Relaxed structures: amorphous Y0.7Ti0.3O1.2N0.3 on GaN

The learned potential PET-MAD made the insulator by melting and quenching. DFT then relaxed each cell, the stacks only partly.

A periodic stack with two interfaces, and hydrogen caps where the channel is cut (Ga120H18N134O59Ti13Y30), relaxed in r2SCAN:
374
Lattice="9.5674 5.5237 0 -9.5674 5.5237 0 0 0 47.4607" pbc="T T T"
Ga -0.035 5.46 0.005
Ga 6.351 5.517 0
Ga 1.564 8.255 0.026
Ga -1.577 2.706 0.077
Ga 1.593 2.717 0.087
Ga -6.382 5.491 0.05
Ga -1.56 8.285 0.061
N -4.773 4.582 0.595
N 1.598 4.573 0.636
N 4.777 4.566 0.596
N 7.961 4.62 0.637
N -6.327 7.34 0.635
N -3.157 7.343 0.634
N 3.182 7.34 0.63
N 6.331 7.36 0.621
N 0.017 1.808 0.708
N -1.609 4.547 0.675
N -0.005 7.311 0.667
N 1.583 10.105 0.669
Ga 0.002 1.835 2.627
Ga -4.778 4.597 2.573
Ga -1.597 4.599 2.603
Ga 1.595 4.604 2.59
Ga 4.781 4.597 2.572
Ga 7.973 4.611 2.592
Ga -6.365 7.363 2.594
Ga -3.188 7.362 2.587
Ga 0.001 7.356 2.604
Ga 3.19 7.363 2.582
Ga 6.366 7.368 2.584
Ga 1.589 10.125 2.603
N 0 0 3.237
N -4.784 2.762 3.237
N -1.595 2.762 3.237
N 1.595 2.762 3.237
N 4.784 2.762 3.237
N -6.378 5.524 3.237
N -3.189 5.524 3.237
N 0 5.524 3.237
N 3.189 5.524 3.237
N 6.378 5.524 3.237
N -1.595 8.286 3.237
N 1.595 8.286 3.237
Ga 0 0 5.194
Ga -4.784 2.762 5.194
Ga -1.595 2.762 5.194
Ga 1.595 2.762 5.194
Ga 4.784 2.762 5.194
Ga -6.378 5.524 5.194
Ga -3.189 5.524 5.194
Ga 0 5.524 5.194
Ga 3.189 5.524 5.194
Ga 6.378 5.524 5.194
Ga -1.595 8.286 5.194
Ga 1.595 8.286 5.194
N -3.189 1.841 5.835
N 0 1.841 5.835
N 3.189 1.841 5.835
N -7.973 4.603 5.835
N -4.784 4.603 5.835
N -1.595 4.603 5.835
N 1.595 4.603 5.835
N 4.784 4.603 5.835
N 7.973 4.603 5.835
N -3.189 7.365 5.835
N 0 7.365 5.835
N 3.189 7.365 5.835
Ga -3.189 1.841 7.792
Ga 0 1.841 7.792
Ga 3.189 1.841 7.792
Ga -7.973 4.603 7.792
Ga -4.784 4.603 7.792
Ga -1.595 4.603 7.792
Ga 1.595 4.603 7.792
Ga 4.784 4.603 7.792
Ga 7.973 4.603 7.792
Ga -3.189 7.365 7.792
Ga 0 7.365 7.792
Ga 3.189 7.365 7.792
N 0 0 8.432
N -4.784 2.762 8.432
N -1.595 2.762 8.432
N 1.595 2.762 8.432
N 4.784 2.762 8.432
N -6.378 5.524 8.432
N -3.189 5.524 8.432
N 0 5.524 8.432
N 3.189 5.524 8.432
N 6.378 5.524 8.432
N -1.595 8.286 8.432
N 1.595 8.286 8.432
Ga 0 0 10.389
Ga -4.784 2.762 10.389
Ga -1.595 2.762 10.389
Ga 1.595 2.762 10.389
Ga 4.784 2.762 10.389
Ga -6.378 5.524 10.389
Ga -3.189 5.524 10.389
Ga 0 5.524 10.389
Ga 3.189 5.524 10.389
Ga 6.378 5.524 10.389
Ga -1.595 8.286 10.389
Ga 1.595 8.286 10.389
N -3.189 1.841 11.029
N 0 1.841 11.029
N 3.189 1.841 11.029
N -7.973 4.603 11.029
N -4.784 4.603 11.029
N -1.595 4.603 11.029
N 1.595 4.603 11.029
N 4.784 4.603 11.029
N 7.973 4.603 11.029
N -3.189 7.365 11.029
N 0 7.365 11.029
N 3.189 7.365 11.029
H -3.189 1.841 12.049
H 0 1.841 12.049
H 3.189 1.841 12.049
H -7.973 4.603 12.049
H -1.595 4.603 12.049
H 4.784 4.603 12.049
H -3.189 7.365 12.049
H 0 7.365 12.049
H 3.189 7.365 12.049
H -3.189 1.841 16.009
H 0 1.841 16.009
H 3.189 1.841 16.009
H -7.973 4.603 16.009
H -1.595 4.603 16.009
H 4.784 4.603 16.009
H -3.189 7.365 16.009
H 0 7.365 16.009
H 3.189 7.365 16.009
N -3.189 1.841 17.029
N 0 1.841 17.029
N 3.189 1.841 17.029
N -7.973 4.603 17.029
N -4.784 4.603 17.029
N -1.595 4.603 17.029
N 1.595 4.603 17.029
N 4.784 4.603 17.029
N 7.973 4.603 17.029
N -3.189 7.365 17.029
N 0 7.365 17.029
N 3.189 7.365 17.029
Ga 0 0 17.669
Ga -4.784 2.762 17.669
Ga -1.595 2.762 17.669
Ga 1.595 2.762 17.669
Ga 4.784 2.762 17.669
Ga -6.378 5.524 17.669
Ga -3.189 5.524 17.669
Ga 0 5.524 17.669
Ga 3.189 5.524 17.669
Ga 6.378 5.524 17.669
Ga -1.595 8.286 17.669
Ga 1.595 8.286 17.669
N 0 0 19.626
N -4.784 2.762 19.626
N -1.595 2.762 19.626
N 1.595 2.762 19.626
N 4.784 2.762 19.626
N -6.378 5.524 19.626
N -3.189 5.524 19.626
N 0 5.524 19.626
N 3.189 5.524 19.626
N 6.378 5.524 19.626
N -1.595 8.286 19.626
N 1.595 8.286 19.626
Ga -3.189 1.841 20.266
Ga 0 1.841 20.266
Ga 3.189 1.841 20.266
Ga -7.973 4.603 20.266
Ga -4.784 4.603 20.266
Ga -1.595 4.603 20.266
Ga 1.595 4.603 20.266
Ga 4.784 4.603 20.266
Ga 7.973 4.603 20.266
Ga -3.189 7.365 20.266
Ga 0 7.365 20.266
Ga 3.189 7.365 20.266
N -3.189 1.841 22.223
N 0 1.841 22.223
N 3.189 1.841 22.223
N -7.973 4.603 22.223
N -4.784 4.603 22.223
N -1.595 4.603 22.223
N 1.595 4.603 22.223
N 4.784 4.603 22.223
N 7.973 4.603 22.223
N -3.189 7.365 22.223
N 0 7.365 22.223
N 3.189 7.365 22.223
Ga 0 0 22.863
Ga -4.784 2.762 22.863
Ga -1.595 2.762 22.863
Ga 1.595 2.762 22.863
Ga 4.784 2.762 22.863
Ga -6.378 5.524 22.863
Ga -3.189 5.524 22.863
Ga 0 5.524 22.863
Ga 3.189 5.524 22.863
Ga 6.378 5.524 22.863
Ga -1.595 8.286 22.863
Ga 1.595 8.286 22.863
N 0 0 24.82
N -4.784 2.762 24.82
N -1.595 2.762 24.82
N 1.595 2.762 24.82
N 4.784 2.762 24.82
N -6.378 5.524 24.82
N -3.189 5.524 24.82
N 0 5.524 24.82
N 3.189 5.524 24.82
N 6.378 5.524 24.82
N -1.595 8.286 24.82
N 1.595 8.286 24.82
Ga 3.154 1.828 25.431
Ga -1.571 4.604 25.402
Ga 4.798 4.636 25.425
Ga -3.164 7.342 25.445
Ga -3.198 1.86 25.493
Ga -0.018 1.859 25.541
Ga -7.975 4.608 25.493
Ga -4.794 4.596 25.463
Ga 1.596 4.602 25.499
Ga 7.985 4.622 25.489
Ga -0.012 7.359 25.462
Ga 3.185 7.369 25.509
N -1.488 4.667 27.28
N -3.255 1.915 27.438
N 3.141 1.862 27.379
N -7.956 4.635 27.432
N -4.797 4.607 27.385
N 1.639 4.626 27.448
N 4.885 4.626 27.391
N 8.018 4.68 27.431
N -0.096 7.379 27.381
N -0.083 1.943 27.528
N -3.196 7.306 27.476
N 3.149 7.352 27.482
Ga 4.76 2.759 27.646
Ga -3.122 5.368 27.98
Ga 1.493 8.288 28.039
Ga -1.748 2.946 28.105
Ga -6.348 5.544 28.104
Ga 3.261 5.483 28.076
Ga 0.038 5.553 28.07
Ga 6.466 5.621 28.128
Ga -1.635 8.385 28.072
Ga 0.054 0.08 28.158
Ga -4.852 2.814 28.172
Ga 1.567 2.804 28.212
O -2.773 4.13 29.438
O 0.891 8.207 29.752
O 3.633 5.057 29.864
O 0.064 5.492 29.937
O 6.644 5.981 29.916
O -2.077 8.644 29.876
O 0.302 0.176 29.98
N -6.097 5.662 29.97
O 4.346 8.381 30.022
N 1.784 2.77 30.067
Ti -7.435 6.661 30.853
Y -4.268 4.736 30.998
Y -0.949 7.147 30.982
Y 1.832 4.837 31.084
Y 4.777 6.516 31.128
Y -4.437 8.201 31.128
Y 8.193 4.995 31.251
Y 2.033 8.949 31.306
O -3.093 6.564 31.399
N 2.609 6.898 31.983
O 5.837 4.356 32.152
O -6.105 7.289 32.224
O -0.273 8.791 32.178
O -8.093 5.498 32.264
O 5.732 7.061 33.013
O -5.081 4.442 33.052
O 2.203 4.472 33.309
O 8.204 5.452 33.573
Y -6.715 5.8 33.753
Y 2.243 6.803 34.081
Y 6.036 5.149 34.17
O 0.057 6.861 34.183
Y -3.986 3.072 34.408
Y -0.324 9.006 34.404
O -1.771 3.609 34.522
O 1.868 9.287 34.497
Y -0.98 1.654 34.823
N 1.522 2.026 34.948
Ti 2.526 3.682 34.85
O 4.377 3.578 35.109
Y -0.706 5.285 35.41
O 3.843 7.655 35.547
O 6.386 6.831 35.693
O -2.272 9.505 35.73
O 1.685 5.061 35.853
N -2.389 6.403 36.301
Y -3.727 8.125 36.573
Ti 1.477 1.512 36.747
Y 2.418 9.098 36.678
O 0.304 8.984 36.818
N -0.348 1.212 37.039
O -6.837 5.703 37.056
Ti 4.86 6.848 37.205
Y -1.235 10.212 37.538
O 2.285 2.84 37.732
O -0.599 4.633 37.685
O 3.961 5.337 37.839
Ti -2.4 5.612 37.963
O -3.312 4.027 38.077
Y 1.771 4.876 38.097
O 3.725 8.097 38.152
Y -1.634 2.635 38.39
O -4.057 6.733 38.352
N 6.188 6.767 38.451
O -2.866 9.168 38.589
Y -6.137 6.833 39.143
O -1.878 6.334 39.648
Y 5.229 5.16 39.734
Y -4.642 3.249 39.808
Ti -3.331 7.821 39.801
O 1.651 1.779 40.291
N 4.626 2.91 40.269
O -6.091 4.944 40.346
O 1.666 5.385 40.385
O -2.209 2.994 40.552
O 0.136 9.68 40.812
O 7.19 5.519 40.939
N 4.416 6.851 41.085
Y -7.893 5.516 41.516
O -2.376 8.123 41.544
Y -1.018 6.235 41.629
Y 1.477 3.378 41.738
Ti 2.817 6.358 41.655
Ti -1.41 9.666 41.713
Ti -1.914 1.662 41.762
O -0.191 1.665 42.221
O 0.069 4.712 42.906
N 3.066 4.951 42.87
O -2.538 5.681 42.971
O 2.33 1.78 43.254
O -0.25 7.68 43.311
O 2.846 7.673 43.296
N -2.746 1.914 43.438
N 8.132 4.728 43.493
O -7.979 4.624 43.603
Y 4.729 6.598 44.046
Y -1.672 4.167 44.331
Y 1.237 6.189 44.32
Y -2.827 7.305 44.366
Y 3.288 3.415 44.531
Ti -0.191 9.244 44.5
Ti 7.778 6.351 44.698
Ti 2.796 9.009 44.673
Ti -7.932 6.275 44.753
N 0.009 0.063 45.523
O -4.542 8.188 45.519
O 4.398 8.303 45.507
O -6.575 5.332 45.626
O 3.144 5.435 45.561
O -2.942 5.547 45.614
O 6.283 5.72 45.575
N 1.452 8.266 45.59
O -1.472 2.44 45.726
O 1.755 2.404 45.723
O -0.108 5.234 45.655
O -1.426 8.411 45.679
Ga -9.56 5.524 47.443
Ga -3.155 5.495 47.428
Ga 3.175 5.507 47.429
Ga -4.722 8.24 47.409
Ga 4.744 8.273 47.385

A periodic stack with two interfaces, and hydrogen caps where the channel is cut (Ga120H18N134O59Ti13Y30), relaxed in r2SCAN:
374
Lattice="9.5674 5.5237 0 -9.5674 5.5237 0 0 0 46.3768" pbc="T T T"
Ga 3.108 5.6 0.009
Ga -1.561 8.206 0.016
Ga -3.222 5.547 0.059
Ga -0.004 0.02 0.283
Ga -4.776 8.278 0.37
N -7.954 4.624 0.593
N -4.78 4.583 0.647
N -1.622 4.563 0.571
N 1.565 4.556 0.605
N 4.726 4.616 0.637
N -6.378 7.323 0.606
N 0.047 7.305 0.628
N 6.345 7.287 0.613
N 3.174 7.436 0.63
N -1.58 10.076 0.622
N -0.02 1.846 0.705
N -3.181 7.37 0.736
Ga -0.006 1.859 2.63
Ga -7.955 4.592 2.582
Ga -4.786 4.594 2.58
Ga -1.591 4.594 2.555
Ga 1.586 4.598 2.558
Ga 4.776 4.632 2.611
Ga -6.401 7.346 2.598
Ga 0.02 7.351 2.566
Ga 3.188 7.386 2.567
Ga 6.371 7.358 2.553
Ga -1.608 10.117 2.6
Ga -3.173 7.357 2.667
N 0 0 3.237
N -4.784 2.762 3.237
N -1.595 2.762 3.237
N 1.595 2.762 3.237
N 4.784 2.762 3.237
N -6.378 5.524 3.237
N -3.189 5.524 3.237
N 0 5.524 3.237
N 3.189 5.524 3.237
N 6.378 5.524 3.237
N -1.595 8.286 3.237
N 1.595 8.286 3.237
Ga 0 0 5.194
Ga -4.784 2.762 5.194
Ga -1.595 2.762 5.194
Ga 1.595 2.762 5.194
Ga 4.784 2.762 5.194
Ga -6.378 5.524 5.194
Ga -3.189 5.524 5.194
Ga 0 5.524 5.194
Ga 3.189 5.524 5.194
Ga 6.378 5.524 5.194
Ga -1.595 8.286 5.194
Ga 1.595 8.286 5.194
N -3.189 1.841 5.835
N 0 1.841 5.835
N 3.189 1.841 5.835
N -7.973 4.603 5.835
N -4.784 4.603 5.835
N -1.595 4.603 5.835
N 1.595 4.603 5.835
N 4.784 4.603 5.835
N 7.973 4.603 5.835
N -3.189 7.365 5.835
N 0 7.365 5.835
N 3.189 7.365 5.835
Ga -3.189 1.841 7.792
Ga 0 1.841 7.792
Ga 3.189 1.841 7.792
Ga -7.973 4.603 7.792
Ga -4.784 4.603 7.792
Ga -1.595 4.603 7.792
Ga 1.595 4.603 7.792
Ga 4.784 4.603 7.792
Ga 7.973 4.603 7.792
Ga -3.189 7.365 7.792
Ga 0 7.365 7.792
Ga 3.189 7.365 7.792
N 0 0 8.432
N -4.784 2.762 8.432
N -1.595 2.762 8.432
N 1.595 2.762 8.432
N 4.784 2.762 8.432
N -6.378 5.524 8.432
N -3.189 5.524 8.432
N 0 5.524 8.432
N 3.189 5.524 8.432
N 6.378 5.524 8.432
N -1.595 8.286 8.432
N 1.595 8.286 8.432
Ga 0 0 10.389
Ga -4.784 2.762 10.389
Ga -1.595 2.762 10.389
Ga 1.595 2.762 10.389
Ga 4.784 2.762 10.389
Ga -6.378 5.524 10.389
Ga -3.189 5.524 10.389
Ga 0 5.524 10.389
Ga 3.189 5.524 10.389
Ga 6.378 5.524 10.389
Ga -1.595 8.286 10.389
Ga 1.595 8.286 10.389
N -3.189 1.841 11.029
N 0 1.841 11.029
N 3.189 1.841 11.029
N -7.973 4.603 11.029
N -4.784 4.603 11.029
N -1.595 4.603 11.029
N 1.595 4.603 11.029
N 4.784 4.603 11.029
N 7.973 4.603 11.029
N -3.189 7.365 11.029
N 0 7.365 11.029
N 3.189 7.365 11.029
H -3.189 1.841 12.049
H 0 1.841 12.049
H 3.189 1.841 12.049
H -7.973 4.603 12.049
H -1.595 4.603 12.049
H 4.784 4.603 12.049
H -3.189 7.365 12.049
H 0 7.365 12.049
H 3.189 7.365 12.049
H -3.189 1.841 16.009
H 0 1.841 16.009
H 3.189 1.841 16.009
H -7.973 4.603 16.009
H -1.595 4.603 16.009
H 4.784 4.603 16.009
H -3.189 7.365 16.009
H 0 7.365 16.009
H 3.189 7.365 16.009
N -3.189 1.841 17.029
N 0 1.841 17.029
N 3.189 1.841 17.029
N -7.973 4.603 17.029
N -4.784 4.603 17.029
N -1.595 4.603 17.029
N 1.595 4.603 17.029
N 4.784 4.603 17.029
N 7.973 4.603 17.029
N -3.189 7.365 17.029
N 0 7.365 17.029
N 3.189 7.365 17.029
Ga 0 0 17.669
Ga -4.784 2.762 17.669
Ga -1.595 2.762 17.669
Ga 1.595 2.762 17.669
Ga 4.784 2.762 17.669
Ga -6.378 5.524 17.669
Ga -3.189 5.524 17.669
Ga 0 5.524 17.669
Ga 3.189 5.524 17.669
Ga 6.378 5.524 17.669
Ga -1.595 8.286 17.669
Ga 1.595 8.286 17.669
N 0 0 19.626
N -4.784 2.762 19.626
N -1.595 2.762 19.626
N 1.595 2.762 19.626
N 4.784 2.762 19.626
N -6.378 5.524 19.626
N -3.189 5.524 19.626
N 0 5.524 19.626
N 3.189 5.524 19.626
N 6.378 5.524 19.626
N -1.595 8.286 19.626
N 1.595 8.286 19.626
Ga -3.189 1.841 20.266
Ga 0 1.841 20.266
Ga 3.189 1.841 20.266
Ga -7.973 4.603 20.266
Ga -4.784 4.603 20.266
Ga -1.595 4.603 20.266
Ga 1.595 4.603 20.266
Ga 4.784 4.603 20.266
Ga 7.973 4.603 20.266
Ga -3.189 7.365 20.266
Ga 0 7.365 20.266
Ga 3.189 7.365 20.266
N -3.189 1.841 22.223
N 0 1.841 22.223
N 3.189 1.841 22.223
N -7.973 4.603 22.223
N -4.784 4.603 22.223
N -1.595 4.603 22.223
N 1.595 4.603 22.223
N 4.784 4.603 22.223
N 7.973 4.603 22.223
N -3.189 7.365 22.223
N 0 7.365 22.223
N 3.189 7.365 22.223
Ga 0 0 22.863
Ga -4.784 2.762 22.863
Ga -1.595 2.762 22.863
Ga 1.595 2.762 22.863
Ga 4.784 2.762 22.863
Ga -6.378 5.524 22.863
Ga -3.189 5.524 22.863
Ga 0 5.524 22.863
Ga 3.189 5.524 22.863
Ga 6.378 5.524 22.863
Ga -1.595 8.286 22.863
Ga 1.595 8.286 22.863
N 0 0 24.82
N -4.784 2.762 24.82
N -1.595 2.762 24.82
N 1.595 2.762 24.82
N 4.784 2.762 24.82
N -6.378 5.524 24.82
N -3.189 5.524 24.82
N 0 5.524 24.82
N 3.189 5.524 24.82
N 6.378 5.524 24.82
N -1.595 8.286 24.82
N 1.595 8.286 24.82
Ga -3.165 1.827 25.43
Ga -4.794 4.637 25.437
Ga 3.163 7.36 25.424
Ga 0.011 1.837 25.498
Ga 3.179 1.844 25.489
Ga -7.975 4.62 25.538
Ga -1.585 4.596 25.453
Ga 1.595 4.596 25.464
Ga 4.791 4.605 25.462
Ga -3.184 7.369 25.472
Ga -0.003 7.379 25.489
Ga -1.584 10.13 25.52
N -3.18 1.84 27.4
N 0.018 1.852 27.441
N 3.163 1.872 27.411
N -4.801 4.635 27.404
N -1.552 4.577 27.38
N 1.618 4.641 27.387
N 4.806 4.631 27.391
N -3.189 7.342 27.412
N 0.006 7.424 27.442
N 3.172 7.405 27.4
N 7.985 4.626 27.489
N -7.972 4.656 27.523
Ga -4.772 2.783 27.674
Ga 4.764 2.771 27.997
Ga -3.147 5.478 28
Ga 3.21 5.538 28.012
Ga 0.02 5.555 27.998
Ga -1.572 2.746 28.073
Ga 1.597 2.826 28.141
Ga 6.378 5.527 28.118
Ga -1.638 8.281 28.144
Ga 1.601 8.334 28.111
Ga -0.013 0.069 28.209
Ga -6.361 5.614 28.247
O 4.82 2.849 29.805
O -3.034 5.196 29.796
O 0.042 5.603 29.815
O 3.302 5.748 29.821
O -1.665 2.563 29.89
O 1.506 2.943 29.945
O 6.296 5.635 29.951
O -1.729 8.243 29.977
O 1.709 8.325 30.037
O -0.065 0.137 30.135
N -6.17 5.74 30.103
Y -1.364 4.391 30.993
Y -3.782 6.827 30.956
Y -0.136 9.174 31.03
Y 4.702 4.576 31.057
Y 1.623 6.202 31.069
Y 1.825 1.316 31.213
Y -6.213 3.977 31.352
Y 7.426 6.66 31.466
O -7.932 4.754 32.3
O -1.943 6.187 32.255
O -2.637 3.156 32.52
O 3.14 5.298 32.562
O -4.698 5.369 32.566
O -4.016 8.457 32.583
N 0.455 4.781 32.651
O 5.829 5.646 32.658
O 0.486 7.689 32.657
O 2.635 2.433 33.164
Ti -0.552 6.203 33.346
O 4.055 8.365 33.282
Ti 2.057 4.148 33.49
Ti -4.035 3.91 33.6
N 8.333 5.106 33.552
Ti 6.667 4.149 33.662
Y 0.739 9.499 34.171
Y -4.665 7.015 34.276
Y 4.39 6.399 34.387
O -2.565 7.917 34.693
O -1.179 5.437 34.908
O 2.492 4.923 35.1
N -3.274 2.057 35.242
N 5.969 4.89 35.2
N -4.174 4.965 35.196
Ti 7.673 6.36 35.202
N 0.181 7.758 35.665
O -0.607 2.111 35.818
O -7.999 4.669 36.012
Ti -1.441 7.085 35.964
Y -2.182 3.865 36.179
O -4.714 7.891 36.518
Y 1.671 6.247 36.636
N 3.515 7.418 36.603
Y -5.947 4.114 36.692
Ti 6.081 3.832 36.794
O 8.011 5.568 36.931
O -1.512 5.694 37.344
O -2.013 8.281 37.48
Y 0.138 9.362 37.577
Ti -0.357 1.504 37.664
Y 5.396 7.021 37.683
O 1.47 1.783 37.904
O -3.966 3.992 37.871
Y 3.252 3.131 37.98
N 5.131 4.728 38.049
Y -3.651 6.234 38.105
O 1.65 4.678 38.151
O -1.367 2.879 38.29
O 2.245 9.668 38.669
O -5.798 6.432 38.793
O 0.417 7.486 38.805
Y -0.351 4.785 39.052
N -0.024 0.187 39.175
Ti -7.642 5.896 39.269
O 4.786 7.511 39.708
O -3.655 7.789 39.706
O -2.318 5.461 39.876
Y 2.549 7.756 39.87
Y -1.501 7.67 40.116
O 3.41 3.396 40.227
Y 5.443 4.506 40.365
Y -3.334 3.605 40.562
O 0.263 3.461 40.836
O 1.549 5.954 40.774
Ti 8.661 5.748 40.947
N -1.946 9.79 40.852
Ti 1.899 4.21 40.971
O -7.383 6.191 41.052
Y -5.173 6.92 41.06
O -2.046 1.675 41.408
O 1.986 8.393 41.788
N -4.977 4.693 41.862
O 4.745 5.736 42.094
O -1.068 7.062 42.22
O -4.158 8.419 42.386
O -0.187 10.788 42.619
O 2.016 4.216 42.733
N -2.407 4.345 42.81
Y -7.554 4.688 42.868
Y 1.489 6.696 43.113
Y -1.945 9.193 43.127
Y -0.099 3.112 43.197
Y 6.282 6.969 43.285
Y 4.208 4.336 43.543
Ti -4.334 4.567 43.555
Ti -1.766 5.923 43.559
N 6.273 5.03 44.419
O -6.073 5.27 44.445
O -0.147 5.275 44.385
O 1.415 8.5 44.435
O 1.416 2.337 44.543
O -4.527 2.873 44.462
O -1.547 2.197 44.563
O -3.411 5.916 44.621
O 2.967 5.861 44.604
O -1.575 7.742 44.659
Ga 6.373 5.445 46.222
Ga -6.33 5.492 46.244
Ga 1.577 8.304 46.237
Ga -1.631 2.668 46.316
Ga 1.568 2.705 46.281
Ga -0.011 5.472 46.3
Ga 4.793 8.272 46.318
